Relaxed structures: P4/mbm Mo3B2(100) on I4/mcm TiSb2(110)

3 cells of Mo3B2(100) on 2 of TiSb2(110), with [010] along [001]; the film is strained by +0.2% and −3.8% in the plane and +1.3% along its normal. The learned potential PET-MAD placed the film on the substrate, for up to three pairs of terminations. DFT then relaxed up to 6 Å on each side of the interface, with the rest of the substrate held and the rest of the film rigid, and the same atoms of each slab alone.

The interface (24 B, 36 Mo, 24 Sb and 12 Ti atoms), relaxed in r2SCAN+rVV10:
96
Lattice="3.0215 4.9327 0 -8.0527 4.9327 0 0 0 40.32" pbc="T T F"
Sb -0.728 0.448 7.373
Sb -3.313 2.032 7.375
Sb -3.243 5.381 7.373
Sb -5.828 6.965 7.375
Sb -6.031 3.709 8.664
Sb -0.494 3.709 8.664
Ti 0.753 1.233 9.75
Ti -3.27 3.698 9.751
Ti -1.762 6.166 9.75
Ti -5.785 8.631 9.751
Sb -2.012 1.234 10.592
Sb -4.528 6.167 10.592
Sb -4.816 2.95 12.078
Sb 0.721 2.95 12.078
Sb -7.263 4.449 12.078
Sb -1.725 4.449 12.078
Sb -2.013 1.233 13.513
Sb -4.529 6.166 13.513
Ti 0.755 1.233 14.439
Ti -3.271 3.699 14.439
Ti 2.266 3.7 14.439
Ti -1.76 6.166 14.439
Sb -6.025 3.723 15.307
Sb -0.538 3.641 15.358
Sb -0.735 0.526 16.748
Sb -3.22 2.05 16.748
Sb -3.253 5.348 16.834
Sb -5.836 6.928 16.834
Sb -3.111 8.468 18.698
Ti -3.417 3.575 19.234
Ti -7.332 5.974 19.232
Sb 0.75 5.731 19.716
Sb -0.716 3.339 19.955
Sb -4.659 5.942 20.026
Ti -2.174 6.641 20.812
Ti -5.16 8.472 20.813
Mo -0.394 0.993 21.713
Mo -2.949 2.558 21.714
Mo -5.743 4.168 21.658
B -3.818 7.31 22.468
B 1.555 4.049 22.567
B -1.111 5.682 22.567
Mo -3.368 5.045 22.815
Mo -6.04 6.681 22.814
Mo -0.679 3.396 22.895
Mo -1.842 7.529 23.748
Mo -4.521 9.17 23.748
Mo 0.852 5.895 23.764
B 0.054 1.541 24.091
B -2.663 3.206 24.091
B -5.343 4.82 24.066
Mo 1.199 3.453 24.786
Mo -1.481 5.094 24.786
Mo -4.172 6.731 24.751
B -0.642 0.43 25.479
B -3.336 2.081 25.48
B -6.021 3.713 25.469
Mo -3.814 4.312 25.84
Mo -6.49 5.951 25.84
Mo -1.125 2.666 25.859
Mo 0.378 5.12 26.775
Mo -2.314 6.767 26.768
Mo -4.985 8.403 26.768
B 0.86 2.89 27.144
B -1.827 4.537 27.144
B -4.511 6.178 27.13
Mo -0.313 0.979 27.824
Mo -2.998 2.624 27.824
Mo -5.682 4.268 27.824
B 1.541 4.005 28.504
B -1.143 5.649 28.504
B -3.827 7.294 28.504
Mo -0.673 3.405 28.856
Mo -3.357 5.049 28.856
Mo -6.041 6.694 28.856
Mo 0.859 5.901 29.776
Mo -1.826 7.545 29.776
Mo -4.51 9.19 29.776
B 0.044 1.557 30.256
B -2.64 3.201 30.256
B -5.325 4.846 30.256
Mo 1.209 3.464 30.832
Mo -1.475 5.108 30.832
Mo -4.159 6.752 30.832
B -0.65 0.423 31.552
B -3.335 2.068 31.552
B -6.019 3.712 31.552
Mo -1.145 2.63 31.993
Mo -3.829 4.274 31.993
Mo -6.514 5.918 31.993
Mo 0.36 5.093 32.707
Mo -2.324 6.738 32.707
Mo -5.009 8.382 32.707
B 0.903 2.96 33.005
B -1.781 4.604 33.005
B -4.465 6.249 33.005

The strained slab of P4/mbm Mo3B2(100) alone (24 B and 36 Mo atoms), relaxed in r2SCAN+rVV10:
60
Lattice="3.0215 4.9327 0 -8.0527 4.9327 0 0 0 25.6" pbc="T T F"
Mo -0.352 0.912 7.182
Mo -3.035 2.556 7.182
Mo -5.72 4.2 7.182
B 1.576 4.058 7.918
B -1.108 5.703 7.918
B -3.793 7.347 7.918
Mo -0.667 3.41 8.26
Mo -3.352 5.054 8.26
Mo -6.036 6.699 8.26
Mo 0.87 5.918 9.109
Mo -1.815 7.563 9.109
Mo -4.499 9.207 9.109
B 0.051 1.569 9.464
B -2.633 3.213 9.464
B -5.317 4.857 9.464
Mo 1.216 3.471 10.172
Mo -1.468 5.116 10.172
Mo -4.152 6.76 10.172
B -0.635 0.449 10.867
B -3.32 2.093 10.867
B -6.004 3.737 10.867
Mo -1.118 2.674 11.231
Mo -3.802 4.318 11.231
Mo -6.486 5.962 11.231
Mo -2.292 6.784 12.15
Mo -4.976 8.428 12.15
Mo 0.393 5.14 12.15
B 0.871 2.907 12.534
B -1.813 4.551 12.534
B -4.498 6.195 12.534
Mo -0.3 0.997 13.21
Mo -2.984 2.641 13.21
Mo -5.668 4.286 13.21
B 1.555 4.023 13.891
B -1.129 5.667 13.891
B -3.813 7.311 13.891
Mo -0.659 3.423 14.242
Mo -3.343 5.067 14.242
Mo -6.027 6.711 14.242
Mo 0.872 5.919 15.163
Mo -1.812 7.563 15.163
Mo -4.496 9.207 15.163
B 0.057 1.575 15.643
B -2.627 3.219 15.643
B -5.311 4.863 15.643
Mo 1.223 3.482 16.218
Mo -1.461 5.126 16.218
Mo -4.146 6.77 16.218
B -0.637 0.441 16.938
B -3.321 2.085 16.938
B -6.005 3.73 16.938
Mo -1.131 2.647 17.379
Mo -3.816 4.292 17.379
Mo -6.5 5.936 17.379
Mo 0.373 5.111 18.094
Mo -2.311 6.755 18.094
Mo -4.995 8.4 18.094
B 0.917 2.978 18.391
B -1.768 4.622 18.391
B -4.452 6.266 18.391

The interface (24 B, 36 Mo, 24 Sb and 12 Ti atoms), relaxed in r2SCAN+rVV10:
96
Lattice="3.0215 4.9327 0 -8.0527 4.9327 0 0 0 38.4" pbc="T T F"
Sb -0.728 0.448 6.723
Sb -3.313 2.032 6.725
Sb -3.243 5.381 6.723
Sb -5.828 6.965 6.725
Sb -6.031 3.709 8.014
Sb -0.494 3.709 8.014
Ti 0.753 1.233 9.1
Ti -3.27 3.698 9.101
Ti -1.762 6.166 9.1
Ti -5.785 8.631 9.101
Sb -2.012 1.234 9.941
Sb -4.528 6.167 9.941
Sb -4.816 2.95 11.428
Sb 0.721 2.95 11.428
Sb -7.263 4.449 11.428
Sb -1.725 4.449 11.428
Sb -2.013 1.233 12.863
Sb -4.529 6.166 12.863
Ti 0.755 1.233 13.789
Ti -3.271 3.699 13.789
Ti 2.266 3.7 13.789
Ti -1.76 6.166 13.789
Sb -0.501 3.701 14.649
Sb -3.026 8.619 14.786
Sb -3.275 5.379 16.061
Sb -5.8 6.926 16.062
Sb -0.767 0.505 16.174
Sb -3.228 2.014 16.174
Sb -0.539 3.641 17.695
Sb -3.084 8.526 17.838
Ti 2.186 3.646 18.499
Ti -1.774 6.071 18.499
Ti 0.564 1.255 18.753
Ti -3.166 3.54 18.753
Sb -4.656 5.959 18.86
Sb 0.9 5.99 19.34
Mo -0.424 3.828 20.696
Mo -3.038 5.559 20.915
Mo -5.747 7.218 20.915
B 0.168 1.718 21.146
B -2.572 3.396 21.146
B -5.222 5.034 21.265
Mo 2.02 4.776 21.524
Mo -0.689 6.436 21.524
Mo -3.338 8.11 21.625
B 0.787 2.873 22.43
B -1.824 4.473 22.43
B -4.54 6.148 22.511
Mo -1.399 2.235 22.83
Mo -4.096 3.852 22.87
Mo -6.787 5.5 22.87
Mo 0.147 4.759 23.629
Mo -2.532 6.383 23.695
Mo -5.242 8.043 23.695
B 2.32 5.313 24.076
B -0.347 6.947 24.076
B -3.044 8.59 24.091
Mo 0.465 2.301 24.754
Mo -2.188 3.926 24.754
Mo -4.889 5.578 24.779
B 1.639 4.204 25.418
B -1.026 5.836 25.418
B -3.718 7.49 25.428
Mo -1.844 1.51 25.842
Mo -4.52 3.149 25.847
Mo -7.22 4.803 25.847
Mo -0.339 3.964 26.743
Mo -3.024 5.609 26.743
Mo -5.708 7.253 26.743
B 0.138 1.731 27.14
B -2.546 3.375 27.14
B -5.23 5.019 27.14
Mo 1.99 4.757 27.77
Mo -0.694 6.401 27.77
Mo -3.378 8.045 27.77
B 0.816 2.838 28.474
B -1.868 4.482 28.474
B -4.552 6.127 28.474
Mo -1.372 2.277 28.904
Mo -4.056 3.921 28.904
Mo -6.741 5.566 28.904
Mo 0.114 4.703 29.705
Mo -2.57 6.347 29.705
Mo -5.254 7.991 29.705
B 2.342 5.326 30.102
B -0.343 6.97 30.102
B -3.027 8.614 30.102
Mo 0.48 2.288 30.953
Mo -2.204 3.932 30.953
Mo -4.888 5.577 30.953
B 1.659 4.213 31.321
B -1.025 5.857 31.321
B -3.709 7.502 31.321
Mo -1.916 1.39 31.696
Mo -4.6 3.034 31.696
Mo -7.284 4.679 31.696

The strained slab of P4/mbm Mo3B2(100) alone (24 B and 36 Mo atoms), relaxed in r2SCAN+rVV10:
60
Lattice="3.0215 4.9327 0 -8.0527 4.9327 0 0 0 24" pbc="T T F"
Mo -0.371 3.91 6.604
Mo -3.055 5.554 6.604
Mo -5.739 7.198 6.604
B 0.159 1.761 6.955
B -2.526 3.405 6.955
B -5.21 5.05 6.955
Mo 2.014 4.79 7.268
Mo -0.67 6.434 7.268
Mo -3.354 8.079 7.268
B 0.835 2.865 8.189
B -1.849 4.509 8.189
B -4.534 6.153 8.189
Mo -1.4 2.229 8.6
Mo -4.084 3.873 8.6
Mo -6.769 5.518 8.6
Mo 0.157 4.772 9.355
Mo -2.527 6.416 9.355
Mo -5.211 8.06 9.355
B 2.339 5.321 9.821
B -0.345 6.965 9.821
B -3.029 8.61 9.821
Mo 0.495 2.309 10.491
Mo -2.19 3.954 10.491
Mo -4.874 5.598 10.491
B 1.66 4.211 11.14
B -1.025 5.855 11.14
B -3.709 7.499 11.14
Mo -1.836 1.518 11.569
Mo -4.52 3.162 11.569
Mo -7.204 4.806 11.569
Mo -0.328 3.979 12.464
Mo -3.012 5.623 12.464
Mo -5.697 7.267 12.464
B 0.15 1.745 12.861
B -2.535 3.389 12.861
B -5.219 5.033 12.861
Mo 2.002 4.771 13.492
Mo -0.683 6.416 13.492
Mo -3.367 8.06 13.492
B 0.828 2.853 14.195
B -1.857 4.497 14.195
B -4.541 6.141 14.195
Mo -1.361 2.292 14.625
Mo -4.045 3.936 14.625
Mo -6.729 5.58 14.625
Mo 0.125 4.717 15.426
Mo -2.559 6.362 15.426
Mo -5.243 8.006 15.426
B 2.353 5.34 15.823
B -0.331 6.985 15.823
B -3.015 8.629 15.823
Mo 0.491 2.303 16.675
Mo -2.193 3.947 16.675
Mo -4.877 5.591 16.675
B 1.671 4.227 17.043
B -1.014 5.872 17.043
B -3.698 7.516 17.043
Mo -1.904 1.405 17.418
Mo -4.588 3.049 17.418
Mo -7.273 4.693 17.418

The interface (24 B, 36 Mo, 24 Sb and 12 Ti atoms), relaxed in r2SCAN+rVV10:
96
Lattice="3.0215 4.9327 0 -8.0527 4.9327 0 0 0 38.4" pbc="T T F"
Sb -0.728 0.448 6.595
Sb -3.313 2.032 6.598
Sb -3.243 5.381 6.595
Sb -5.828 6.965 6.598
Sb -6.031 3.709 7.887
Sb -0.494 3.709 7.887
Ti 0.753 1.233 8.973
Ti -3.27 3.698 8.973
Ti -1.762 6.166 8.973
Ti -5.785 8.631 8.973
Sb -2.012 1.234 9.814
Sb -4.528 6.167 9.814
Sb -4.816 2.95 11.301
Sb 0.721 2.95 11.301
Sb -7.263 4.449 11.301
Sb -1.725 4.449 11.301
Sb -2.013 1.233 12.735
Sb -4.529 6.166 12.735
Ti 0.755 1.233 13.662
Ti -3.271 3.699 13.662
Ti 2.266 3.7 13.662
Ti -1.76 6.166 13.662
Sb -6.03 3.715 14.629
Sb -0.505 3.695 14.556
Sb -3.262 5.405 15.964
Sb 2.23 5.395 16.012
Sb -5.782 6.948 15.964
Sb -0.233 6.903 16.012
Sb -0.457 3.773 17.645
Sb -3.046 8.586 17.615
Ti 0.738 1.272 18.385
Ti -3.229 3.702 18.385
Ti 2.266 3.752 18.524
Ti -1.714 6.189 18.524
Sb -4.603 6.044 18.824
Sb -1.934 1.363 19.235
B 1.55 4.077 20.645
B -1.099 5.699 20.645
B -3.762 7.417 20.631
Mo -0.66 3.442 20.75
Mo -3.281 5.122 20.931
Mo -6.025 6.803 20.931
Mo -1.734 7.678 21.652
Mo -4.451 9.342 21.652
Mo 0.908 6.002 21.876
B 0.078 1.666 22.13
B -2.578 3.292 22.131
B -5.278 4.943 22.129
Mo 1.253 3.563 22.806
Mo -1.421 5.201 22.806
Mo -4.103 6.862 22.791
B -5.958 3.833 23.418
B -0.561 0.533 23.475
B -3.296 2.209 23.475
Mo -1.054 2.8 23.894
Mo -3.754 4.425 23.884
Mo -6.431 6.065 23.884
Mo 0.448 5.251 24.816
Mo -2.244 6.889 24.786
Mo -4.922 8.53 24.786
B 0.926 3.014 25.169
B -1.762 4.661 25.169
B -4.444 6.303 25.154
Mo -0.251 1.098 25.847
Mo -2.935 2.743 25.847
Mo -5.619 4.387 25.847
B 1.604 4.123 26.527
B -1.08 5.768 26.527
B -3.764 7.412 26.527
Mo -0.602 3.535 26.895
Mo -3.286 5.18 26.895
Mo -5.971 6.824 26.895
Mo 0.909 6.003 27.818
Mo -1.775 7.648 27.818
Mo -4.459 9.292 27.818
B 0.09 1.651 28.19
B -2.594 3.295 28.19
B -5.278 4.94 28.19
Mo 1.259 3.564 28.871
Mo -1.426 5.208 28.871
Mo -4.11 6.852 28.871
B -0.614 0.501 29.594
B -3.298 2.145 29.594
B -5.982 3.79 29.594
Mo -1.089 2.736 29.96
Mo -3.774 4.38 29.96
Mo -6.458 6.025 29.96
Mo 0.435 5.228 30.801
Mo -2.249 6.872 30.801
Mo -4.933 8.516 30.801
B 0.906 2.978 31.142
B -1.779 4.622 31.142
B -4.463 6.266 31.142
Mo -0.19 1.204 31.844
Mo -2.874 2.848 31.844
Mo -5.558 4.492 31.844

The strained slab of P4/mbm Mo3B2(100) alone (24 B and 36 Mo atoms), relaxed in r2SCAN+rVV10:
60
Lattice="3.0215 4.9327 0 -8.0527 4.9327 0 0 0 25.6" pbc="T T F"
B 1.563 4.065 7.172
B -1.121 5.709 7.172
B -3.805 7.354 7.172
Mo -0.59 3.564 7.521
Mo -3.274 5.208 7.521
Mo -5.958 6.852 7.521
Mo 0.91 6.012 8.224
Mo -1.775 7.656 8.224
Mo -4.459 9.3 8.224
B 0.079 1.642 8.639
B -2.606 3.286 8.639
B -5.29 4.931 8.639
Mo 1.247 3.55 9.367
Mo -1.437 5.194 9.367
Mo -4.122 6.838 9.367
B -0.595 0.542 9.966
B -3.279 2.186 9.966
B -5.963 3.831 9.966
Mo -1.079 2.765 10.447
Mo -3.764 4.409 10.447
Mo -6.448 6.053 10.447
Mo 0.446 5.255 11.338
Mo -2.238 6.899 11.338
Mo -4.922 8.543 11.338
B 0.917 3.011 11.71
B -1.767 4.655 11.71
B -4.451 6.3 11.71
Mo -0.257 1.095 12.391
Mo -2.941 2.739 12.391
Mo -5.626 4.383 12.391
B 1.598 4.12 13.071
B -1.087 5.764 13.071
B -3.771 7.409 13.071
Mo -0.609 3.532 13.439
Mo -3.293 5.176 13.439
Mo -5.977 6.821 13.439
Mo 0.903 6 14.362
Mo -1.782 7.644 14.362
Mo -4.466 9.288 14.362
B 0.084 1.648 14.734
B -2.6 3.292 14.734
B -5.285 4.936 14.734
Mo 1.252 3.561 15.415
Mo -1.432 5.205 15.415
Mo -4.116 6.849 15.415
B -0.62 0.498 16.138
B -3.304 2.142 16.138
B -5.988 3.786 16.138
Mo -1.096 2.733 16.504
Mo -3.78 4.377 16.504
Mo -6.465 6.021 16.504
Mo 0.429 5.224 17.345
Mo -2.255 6.868 17.345
Mo -4.94 8.513 17.345
B 0.899 2.975 17.686
B -1.785 4.619 17.686
B -4.469 6.263 17.686
Mo -0.196 1.2 18.388
Mo -2.881 2.844 18.388
Mo -5.565 4.489 18.388
